Relaxed structures from a DFT study of these cases:
- the reaction SiMe3Cl → SiMe3* + Cl* (SiMe3Cl = chlorotrimethylsilane) on amorphous Al2O3 with 7.2 OH per nm²
- the reaction SiMe3Cl → SiC3H9* + Cl* (SiMe3Cl = chlorotrimethylsilane) on amorphous Al2O3 with 7.2 OH per nm²
- the reaction O-H* + SiMe3Cl → O-SiMe3* + HCl (SiMe3Cl = chlorotrimethylsilane) on amorphous Al2O3 with 7.2 OH per nm²
- chlorotrimethylsilane adsorbed on amorphous Al2O3 with 7.2 OH per nm²

They can include metastable forms and reference structures, such as a clean host or a free molecule. Learned potentials proposed many of the starting structures, and made any amorphous part.

A slab (Al36C3H22O61Si), relaxed in r2SCAN+rVV10 with the first 52 atoms held:
123
Lattice="10.3634 0 0 -0.0736 10.699 0 0 0 30" pbc="T T F"
H 0.559 4.656 6
H 9.607 0.713 6.198
H 5.632 10.403 6.731
O 0.467 5.129 6.828
O 9.748 10.666 6.761
H 9.216 6.821 7.071
O 5.081 10.394 7.52
H 5.85 3.325 7.611
H 1.074 0.032 7.696
O 8.667 6.339 7.703
O 9.895 2.857 7.856
O 7.309 9.059 7.923
O 7.394 1.112 8.008
O 5.21 2.731 8.013
O 2.407 3.369 8.13
Al 9.449 4.684 8.081
Al 1.776 5.05 8.104
O 2.843 6.349 8.106
Al 8.641 10.293 8.097
O 1.708 0.529 8.281
Al 1.059 2.227 8.485
Al 5.694 1.061 8.626
O 7.882 4.029 8.639
O 9.609 8.793 8.656
Al 8.473 2.212 8.85
Al 5.698 9.097 8.78
Al 8.071 7.672 8.858
O 3.776 9.044 9.201
Al 3.864 3.176 9.336
O 0.419 4.942 9.326
O 9.387 0.712 9.424
Al 3.141 7.388 9.432
O 4.031 1.361 9.509
O 6.329 7.542 9.528
Al 2.936 10.63 9.5
O 5.972 10.427 9.972
Al 6.879 4.149 10.114
O 0.801 2.328 10.245
O 5.134 4.168 10.174
Al 10.305 8.272 10.16
O 1.593 7.613 10.329
O 9.011 7.104 10.36
O 7.605 2.534 10.503
O 2.728 4.054 10.619
Al 0.226 0.58 10.739
O 4.096 6.629 10.674
Al 0.954 4.024 10.782
O 1.936 10.629 10.955
O 7.274 5.504 11.122
Al 5.875 6.843 11.183
O 9.971 9.604 11.252
Al 4.009 4.947 11.604
Al 5.879 10.121 11.641
Al 8.893 5.927 11.706
O 10.069 4.552 11.96
Al 8.004 1.816 12.092
Al 1.991 7.28 12.08
O 9.727 1.316 12.202
O 6.365 8.451 12.194
O 4.379 10.544 12.499
O 6.873 0.551 12.584
O 2.475 5.654 12.562
O 5.236 5.972 12.618
O 0.283 7.44 12.677
Al 2.544 10.398 12.691
O 4.493 3.601 12.805
Al 10.094 9.142 12.903
O 2.75 8.53 13.069
O 7.601 3.118 13.174
O 2.291 1.446 13.287
O 8.628 5.931 13.513
O 0.887 10.24 13.53
Al 0.37 1.226 13.717
Al 3.5 2.549 13.786
Al 6.01 3.34 13.808
Al 9.706 4.349 13.837
Al 7.068 8.514 13.872
Al 5.345 0.231 14.041
O 8.817 8.618 13.958
Al 2.258 5.4 14.292
Al 5.146 6.148 14.321
O 0.223 2.887 14.379
O 5.05 1.912 14.496
Al 9.958 7.053 14.459
O 0.559 5.525 14.553
H 1.607 3.341 14.813
O 2.574 3.717 14.786
O 6.499 7.149 14.803
O 6.603 9.986 14.792
O 9.404 0.844 14.934
O 6.038 4.723 14.933
O 3.503 6.545 14.878
Al 2.859 8.341 14.938
O 3.849 10.014 14.9
Al 7.655 5.633 15.101
O 1 8.048 15.185
O 8.644 4.156 15.35
Al 8.013 10.667 15.681
Al 9.232 2.516 15.78
O 8.861 6.762 15.944
H 3.822 10.152 15.863
H 0.893 8.257 16.122
O 7.595 1.612 16.287
H 8.563 7.603 16.347
H 2.812 1.728 16.449
H 1.724 0.341 16.669
O 3.052 8.553 16.695
O 8.395 9.428 16.836
H 6.987 1.878 16.977
C 2.259 1.142 17.189
O 10.102 2.505 17.255
H 3.145 7.782 17.254
H 2.189 4.373 17.622
H 8.902 9.652 17.617
H 2.989 0.662 17.846
Si 1.061 2.236 18.14
C 1.912 3.852 18.543
H 2.823 3.698 19.127
H 1.253 4.511 19.112
H 0.151 0.378 19.519
C 0.585 1.362 19.724
H 10.205 1.938 20.279
H 1.446 1.208 20.378

A slab (Al36C3H22O61Si), relaxed in r2SCAN+rVV10 with the first 52 atoms held:
123
Lattice="10.3634 0 0 -0.0736 10.699 0 0 0 30" pbc="T T F"
H 0.559 4.656 6
H 9.607 0.713 6.198
H 5.632 10.403 6.731
O 0.467 5.129 6.828
O 9.748 10.666 6.761
H 9.216 6.821 7.071
O 5.081 10.394 7.52
H 5.85 3.325 7.611
H 1.074 0.032 7.696
O 8.667 6.339 7.703
O 9.895 2.857 7.856
O 7.309 9.059 7.923
O 7.394 1.112 8.008
O 5.21 2.731 8.013
O 2.407 3.369 8.13
Al 9.449 4.684 8.081
Al 1.776 5.05 8.104
O 2.843 6.349 8.106
Al 8.641 10.293 8.097
O 1.708 0.529 8.281
Al 1.059 2.227 8.485
Al 5.694 1.061 8.626
O 7.882 4.029 8.639
O 9.609 8.793 8.656
Al 8.473 2.212 8.85
Al 5.698 9.097 8.78
Al 8.071 7.672 8.858
O 3.776 9.044 9.201
Al 3.864 3.176 9.336
O 0.419 4.942 9.326
O 9.387 0.712 9.424
Al 3.141 7.388 9.432
O 4.031 1.361 9.509
O 6.329 7.542 9.528
Al 2.936 10.63 9.5
O 5.972 10.427 9.972
Al 6.879 4.149 10.114
O 0.801 2.328 10.245
O 5.134 4.168 10.174
Al 10.305 8.272 10.16
O 1.593 7.613 10.329
O 9.011 7.104 10.36
O 7.605 2.534 10.503
O 2.728 4.054 10.619
Al 0.226 0.58 10.739
O 4.096 6.629 10.674
Al 0.954 4.024 10.782
O 1.936 10.629 10.955
O 7.274 5.504 11.122
Al 5.875 6.843 11.183
O 9.971 9.604 11.252
Al 4.009 4.947 11.604
Al 5.878 10.122 11.642
Al 8.893 5.929 11.704
O 10.065 4.553 11.953
Al 8.006 1.815 12.092
Al 1.993 7.275 12.081
O 9.727 1.312 12.203
O 6.366 8.454 12.197
O 4.381 10.546 12.504
O 6.871 0.554 12.584
O 2.48 5.651 12.57
O 5.236 5.973 12.619
O 0.282 7.434 12.667
Al 2.546 10.397 12.685
O 4.495 3.598 12.805
Al 10.1 9.137 12.901
O 2.749 8.531 13.067
O 7.607 3.12 13.175
O 2.302 1.438 13.301
O 8.624 5.93 13.511
O 0.891 10.238 13.524
Al 0.377 1.224 13.716
Al 3.509 2.547 13.794
Al 6.014 3.344 13.806
Al 9.7 4.345 13.826
Al 7.074 8.518 13.877
Al 5.364 0.232 14.042
O 8.823 8.612 13.956
Al 2.259 5.396 14.305
Al 5.145 6.154 14.323
O 0.221 2.889 14.357
O 5.063 1.912 14.5
O 0.556 5.522 14.538
Al 9.955 7.048 14.452
H 1.623 3.338 14.837
O 2.583 3.711 14.797
O 6.501 7.153 14.804
O 6.629 9.997 14.798
O 9.43 0.841 14.949
O 6.038 4.725 14.931
O 3.502 6.553 14.882
Al 2.854 8.343 14.938
O 3.9 9.988 14.914
Al 7.655 5.631 15.1
O 0.993 8.044 15.174
O 8.648 4.156 15.351
Al 8.039 10.664 15.697
Al 9.266 2.517 15.776
O 8.864 6.756 15.944
H 3.925 10.048 15.886
H 0.862 8.321 16.09
O 7.644 1.606 16.328
H 8.571 7.6 16.349
O 3.025 8.593 16.694
O 8.421 9.408 16.836
H 7.023 1.885 16.999
H 0.918 5.505 17.112
O 10.215 2.549 17.209
H 3.033 7.836 17.279
H 2.331 4.484 17.46
H 8.952 9.623 17.604
C 1.407 4.895 17.878
H 8.608 4.993 18.336
Si 0.238 3.536 18.437
H 1.676 5.548 18.714
C 9.056 4.359 19.107
H 1.939 2.009 19.387
H 8.311 3.621 19.418
C 1.057 2.525 19.777
H 9.269 4.993 19.971
H 0.375 1.764 20.162
H 1.376 3.144 20.619

A slab (Al36H14O61), relaxed in r2SCAN+rVV10 with the first 52 atoms held:
111
Lattice="10.3634 0 0 -0.0736 10.699 0 0 0 30" pbc="T T F"
H 0.559 4.656 6
H 9.607 0.713 6.199
H 5.632 10.403 6.731
O 0.467 5.129 6.829
O 9.748 10.666 6.761
H 9.216 6.821 7.071
O 5.081 10.394 7.52
H 5.85 3.325 7.611
H 1.074 0.032 7.696
O 8.667 6.339 7.703
O 9.895 2.857 7.856
O 7.309 9.059 7.923
O 7.394 1.112 8.008
O 5.21 2.731 8.013
O 2.407 3.369 8.13
Al 9.449 4.684 8.081
Al 1.776 5.05 8.104
O 2.843 6.349 8.106
Al 8.641 10.293 8.097
O 1.708 0.529 8.281
Al 1.059 2.227 8.485
Al 5.694 1.061 8.626
O 7.882 4.029 8.639
O 9.609 8.793 8.656
Al 8.473 2.212 8.85
Al 5.698 9.097 8.78
Al 8.071 7.672 8.858
O 3.776 9.044 9.201
Al 3.864 3.176 9.336
O 0.419 4.942 9.326
O 9.387 0.712 9.424
Al 3.141 7.388 9.432
O 4.031 1.361 9.509
O 6.329 7.542 9.528
Al 2.936 10.63 9.5
O 5.972 10.427 9.972
Al 6.879 4.149 10.114
O 0.801 2.328 10.245
O 5.134 4.168 10.174
Al 10.305 8.272 10.16
O 1.593 7.613 10.329
O 9.011 7.104 10.36
O 7.605 2.534 10.503
O 2.728 4.054 10.619
Al 0.226 0.58 10.739
O 4.096 6.629 10.674
Al 0.954 4.024 10.781
O 1.936 10.629 10.955
O 7.274 5.504 11.122
Al 5.875 6.843 11.183
O 9.971 9.604 11.252
Al 4.009 4.947 11.604
Al 5.881 10.119 11.64
Al 8.892 5.931 11.699
O 10.05 4.541 11.947
Al 8.016 1.817 12.088
Al 1.991 7.268 12.085
O 9.744 1.322 12.216
O 6.373 8.452 12.195
O 4.386 10.538 12.5
O 6.878 0.559 12.575
O 2.479 5.652 12.571
O 5.236 5.972 12.622
O 0.267 7.419 12.657
Al 2.553 10.393 12.684
O 4.517 3.564 12.766
Al 10.093 9.121 12.895
O 2.725 8.54 13.067
O 7.639 3.124 13.181
O 2.316 1.413 13.341
O 8.608 5.918 13.508
O 0.878 10.216 13.539
Al 0.401 1.197 13.719
Al 3.499 2.586 13.834
Al 6.015 3.337 13.781
Al 9.664 4.347 13.803
Al 7.069 8.507 13.877
Al 5.378 0.238 14.03
O 8.82 8.604 13.957
O 0.305 2.909 14.336
Al 2.267 5.363 14.319
Al 5.13 6.149 14.329
Al 9.953 7.024 14.441
O 5.079 1.91 14.497
O 0.541 5.495 14.524
H 1.249 3.252 14.648
O 2.625 3.741 14.791
O 6.496 7.146 14.808
O 6.655 10.003 14.784
O 9.414 0.916 14.94
O 6.047 4.717 14.915
O 3.496 6.583 14.876
Al 2.839 8.334 14.944
O 3.977 9.917 14.911
Al 7.643 5.624 15.098
O 0.984 8.002 15.181
O 8.656 4.129 15.346
Al 8.061 10.652 15.677
Al 9.19 2.513 15.871
O 8.863 6.733 15.939
H 4.05 9.931 15.88
H 0.931 7.993 16.145
H 8.578 7.58 16.34
O 7.634 1.56 16.387
O 2.978 8.508 16.726
O 8.477 9.405 16.809
H 7.024 1.78 17.091
H 2.498 9.173 17.222
O 10.17 2.47 17.279
H 0.326 3.228 17.541
H 8.978 9.636 17.591

A slab (Al36C3ClH23O61Si), relaxed in r2SCAN+rVV10 with the first 52 atoms held:
125
Lattice="10.3634 0 0 -0.0736 10.699 0 0 0 30" pbc="T T F"
H 0.559 4.656 6
H 9.607 0.713 6.198
H 5.632 10.403 6.731
O 0.467 5.129 6.828
O 9.748 10.666 6.761
H 9.216 6.821 7.071
O 5.081 10.394 7.52
H 5.85 3.325 7.611
H 1.074 0.032 7.696
O 8.667 6.339 7.703
O 9.895 2.857 7.856
O 7.309 9.059 7.923
O 7.394 1.112 8.008
O 5.21 2.731 8.013
O 2.407 3.369 8.13
Al 9.449 4.684 8.081
Al 1.776 5.05 8.104
O 2.843 6.349 8.106
Al 8.641 10.293 8.097
O 1.708 0.529 8.281
Al 1.059 2.227 8.485
Al 5.694 1.061 8.626
O 7.882 4.029 8.639
O 9.609 8.793 8.656
Al 8.473 2.212 8.85
Al 5.698 9.097 8.78
Al 8.071 7.672 8.858
O 3.776 9.044 9.201
Al 3.864 3.176 9.336
O 0.419 4.942 9.326
O 9.387 0.712 9.424
Al 3.141 7.388 9.432
O 4.031 1.361 9.509
O 6.329 7.542 9.528
Al 2.936 10.63 9.5
O 5.972 10.427 9.972
Al 6.879 4.149 10.114
O 0.801 2.328 10.245
O 5.134 4.168 10.174
Al 10.305 8.272 10.16
O 1.593 7.613 10.329
O 9.011 7.104 10.36
O 7.605 2.534 10.503
O 2.728 4.054 10.619
Al 0.226 0.58 10.739
O 4.096 6.629 10.674
Al 0.954 4.024 10.781
O 1.936 10.629 10.955
O 7.274 5.504 11.122
Al 5.875 6.843 11.183
O 9.971 9.604 11.252
Al 4.009 4.947 11.604
Al 5.872 10.119 11.64
Al 8.893 5.938 11.701
O 10.055 4.549 11.949
Al 8.003 1.821 12.09
Al 1.981 7.266 12.086
O 9.731 1.328 12.19
O 6.395 8.46 12.208
O 4.382 10.532 12.513
O 6.845 0.587 12.553
O 2.474 5.648 12.57
O 5.233 5.969 12.617
O 0.254 7.408 12.654
Al 2.552 10.394 12.686
O 4.493 3.571 12.778
Al 10.091 9.108 12.902
O 2.724 8.534 13.071
O 7.622 3.136 13.175
O 2.298 1.41 13.335
O 8.616 5.919 13.513
O 0.865 10.218 13.542
Al 0.354 1.187 13.695
Al 3.489 2.566 13.835
Al 5.999 3.335 13.775
Al 9.674 4.364 13.794
Al 7.088 8.539 13.904
Al 5.418 0.243 14.036
O 8.854 8.594 14.033
O 0.283 2.901 14.309
Al 2.27 5.341 14.311
Al 5.135 6.152 14.32
O 5.073 1.912 14.497
O 0.551 5.506 14.54
Al 9.959 7.032 14.483
H 1.245 3.233 14.62
O 2.589 3.71 14.798
O 6.505 7.144 14.787
O 6.737 10.062 14.762
O 9.296 0.912 14.852
O 6.037 4.715 14.913
O 3.493 6.553 14.88
Al 2.871 8.327 14.941
O 4.018 9.904 14.921
Al 7.632 5.608 15.076
O 0.988 8.036 15.182
O 8.654 4.119 15.336
Al 9.156 2.491 15.781
H 4.106 9.921 15.891
Al 8.121 10.593 15.884
O 8.852 6.673 15.961
H 0.775 8.571 15.958
H 8.47 7.433 16.436
O 7.711 1.556 16.521
O 3.02 8.609 16.697
H 10.323 0.594 16.921
O 9.835 10.392 17.037
O 10.315 2.312 17.086
H 0.735 2.865 17.104
H 7.223 1.739 17.325
H 2.96 7.862 17.292
Cl 7.318 9.097 17.369
H 0.441 7.639 17.991
H 2.268 10.266 18.192
Si 10.224 9.966 18.662
H 1.622 1.063 18.841
C 10.278 8.114 18.823
H 9.289 7.665 18.894
C 1.561 10.674 18.919
H 9.062 1.153 19.615
H 0.468 7.865 19.733
C 9.116 0.085 19.842
H 8.04 10.362 19.804
H 1.924 10.417 19.918
H 9.419 10.689 20.864

A slab (Al36H14O61), relaxed in r2SCAN+rVV10 with the first 52 atoms held:
111
Lattice="10.3634 0 0 -0.0736 10.699 0 0 0 30" pbc="T T F"
H 0.559 4.656 6
H 9.607 0.713 6.198
H 5.632 10.403 6.731
O 0.467 5.129 6.828
O 9.748 10.666 6.761
H 9.216 6.821 7.071
O 5.081 10.394 7.52
H 5.85 3.325 7.611
H 1.074 0.032 7.696
O 8.667 6.339 7.703
O 9.895 2.857 7.856
O 7.309 9.059 7.923
O 7.394 1.112 8.008
O 5.21 2.731 8.013
O 2.407 3.369 8.13
Al 9.449 4.684 8.081
Al 1.776 5.05 8.104
O 2.843 6.349 8.106
Al 8.641 10.293 8.097
O 1.708 0.529 8.281
Al 1.059 2.227 8.485
Al 5.694 1.061 8.626
O 7.882 4.029 8.639
O 9.609 8.793 8.656
Al 8.473 2.212 8.85
Al 5.698 9.097 8.78
Al 8.071 7.672 8.858
O 3.776 9.044 9.201
Al 3.864 3.176 9.336
O 0.419 4.942 9.326
O 9.387 0.712 9.424
Al 3.141 7.388 9.432
O 4.031 1.361 9.509
O 6.329 7.542 9.528
Al 2.936 10.63 9.5
O 5.972 10.427 9.972
Al 6.879 4.149 10.114
O 0.801 2.328 10.245
O 5.134 4.168 10.174
Al 10.305 8.272 10.16
O 1.593 7.613 10.329
O 9.011 7.104 10.36
O 7.605 2.534 10.503
O 2.728 4.054 10.619
Al 0.226 0.58 10.739
O 4.096 6.629 10.674
Al 0.954 4.024 10.782
O 1.936 10.629 10.955
O 7.274 5.504 11.122
Al 5.875 6.843 11.183
O 9.971 9.604 11.252
Al 4.009 4.947 11.604
Al 5.889 10.121 11.641
Al 8.892 5.934 11.701
O 10.054 4.546 11.951
Al 8.016 1.819 12.087
Al 1.986 7.266 12.084
O 9.743 1.326 12.216
O 6.375 8.449 12.192
O 4.389 10.534 12.497
O 6.888 0.556 12.575
O 2.479 5.65 12.571
O 5.235 5.972 12.622
O 0.263 7.423 12.661
Al 2.554 10.393 12.686
O 4.518 3.566 12.765
Al 10.094 9.124 12.898
O 2.734 8.532 13.062
O 7.634 3.125 13.178
O 2.313 1.424 13.325
O 8.61 5.928 13.511
O 0.881 10.224 13.53
Al 0.406 1.206 13.711
Al 3.495 2.589 13.829
Al 6.015 3.336 13.779
Al 9.674 4.361 13.809
Al 7.063 8.505 13.874
Al 5.347 0.236 14.038
O 8.815 8.626 13.968
O 0.304 2.915 14.337
Al 2.266 5.354 14.318
Al 5.128 6.141 14.327
O 5.075 1.913 14.499
O 0.546 5.513 14.526
Al 9.957 7.036 14.461
H 1.245 3.254 14.665
O 2.625 3.737 14.793
O 6.488 7.145 14.808
O 6.623 9.995 14.78
O 6.046 4.714 14.918
O 3.492 6.57 14.882
Al 2.845 8.335 14.933
O 3.893 9.983 14.904
O 9.435 0.912 14.955
Al 7.643 5.625 15.096
O 0.981 8.042 15.173
O 8.654 4.133 15.341
Al 8.048 10.654 15.647
Al 9.19 2.522 15.869
O 8.853 6.739 15.939
H 3.906 10.046 15.877
H 0.831 8.354 16.074
O 7.612 1.565 16.341
H 8.566 7.582 16.346
O 2.998 8.626 16.691
O 8.482 9.412 16.784
H 6.901 1.825 16.926
O 10.153 2.648 17.279
H 3.022 7.881 17.29
H 0.312 1.929 17.626
H 8.774 9.634 17.668

A slab (Al36C3ClH23O61Si), relaxed in r2SCAN+rVV10 with the first 52 atoms held:
125
Lattice="10.3634 0 0 -0.0736 10.699 0 0 0 30" pbc="T T F"
H 0.559 4.656 6
H 9.607 0.713 6.198
H 5.632 10.403 6.731
O 0.467 5.129 6.828
O 9.748 10.666 6.761
H 9.216 6.821 7.071
O 5.081 10.394 7.52
H 5.85 3.325 7.611
H 1.074 0.032 7.696
O 8.667 6.339 7.703
O 9.895 2.857 7.856
O 7.309 9.059 7.923
O 7.394 1.112 8.008
O 5.21 2.731 8.013
O 2.407 3.369 8.13
Al 9.449 4.684 8.081
Al 1.776 5.05 8.104
O 2.843 6.349 8.106
Al 8.641 10.293 8.097
O 1.708 0.529 8.281
Al 1.059 2.227 8.485
Al 5.694 1.061 8.626
O 7.882 4.029 8.639
O 9.609 8.793 8.656
Al 8.473 2.212 8.85
Al 5.698 9.097 8.78
Al 8.071 7.672 8.858
O 3.776 9.044 9.201
Al 3.864 3.176 9.336
O 0.419 4.942 9.326
O 9.387 0.712 9.424
Al 3.141 7.388 9.432
O 4.031 1.361 9.509
O 6.329 7.542 9.528
Al 2.936 10.63 9.5
O 5.972 10.427 9.972
Al 6.879 4.149 10.114
O 0.801 2.328 10.245
O 5.134 4.168 10.174
Al 10.305 8.272 10.16
O 1.593 7.613 10.329
O 9.011 7.104 10.36
O 7.605 2.534 10.503
O 2.728 4.054 10.619
Al 0.226 0.58 10.739
O 4.096 6.629 10.674
Al 0.954 4.024 10.781
O 1.936 10.629 10.955
O 7.274 5.504 11.122
Al 5.875 6.843 11.183
O 9.971 9.604 11.252
Al 4.009 4.947 11.604
Al 5.888 10.107 11.634
Al 8.886 5.928 11.695
O 10.045 4.54 11.934
Al 8.017 1.816 12.088
Al 2.001 7.244 12.093
O 9.742 1.306 12.223
O 6.387 8.453 12.202
O 4.393 10.532 12.495
O 6.872 0.556 12.579
O 2.504 5.649 12.628
O 5.256 5.963 12.609
O 0.285 7.444 12.667
Al 2.555 10.4 12.674
O 4.533 3.557 12.756
Al 10.1 9.136 12.891
O 2.747 8.55 13.036
O 7.634 3.114 13.179
O 2.319 1.413 13.324
O 8.612 5.935 13.495
O 0.893 10.207 13.561
Al 0.404 1.196 13.728
Al 3.496 2.594 13.813
Al 6.02 3.342 13.785
Al 9.684 4.36 13.794
Al 7.091 8.519 13.887
Al 5.4 0.261 13.992
O 8.841 8.629 13.969
O 0.314 2.912 14.322
Al 5.17 6.15 14.308
Al 2.275 5.382 14.44
Al 9.985 7.045 14.439
O 5.072 1.907 14.497
O 0.537 5.509 14.479
H 1.27 3.256 14.636
O 2.624 3.724 14.782
O 3.562 6.631 14.84
O 6.518 7.156 14.808
O 6.631 10.013 14.793
O 6.069 4.724 14.911
Al 2.887 8.337 14.869
O 3.9 9.934 14.919
O 9.428 0.914 14.963
Al 7.672 5.635 15.094
O 1.09 7.963 15.246
O 8.672 4.14 15.33
Al 8.043 10.681 15.693
H 3.98 10.183 15.848
Al 9.225 2.536 15.874
O 8.886 6.756 15.922
H 1.107 7.494 16.114
H 8.59 7.597 16.329
O 7.645 1.604 16.383
O 3.181 8.342 16.808
O 8.381 9.425 16.833
H 7.026 1.845 17.072
H 2.892 7.38 17.073
H 3.677 0.904 17.159
H 0.816 10.278 17.249
O 10.24 2.527 17.255
Cl 1.896 5.84 17.332
H 0.38 3.316 17.468
H 9.074 9.575 17.479
H 5.021 10.623 17.65
C 4.059 0.186 17.892
Si 2.923 9.365 18.146
C 1.121 9.803 18.186
H 0.542 8.886 18.334
H 4.086 0.726 18.842
H 0.89 10.501 18.994
H 4.541 8.181 19.578
C 3.477 8.419 19.636
H 2.925 7.48 19.715
H 3.308 8.995 20.549
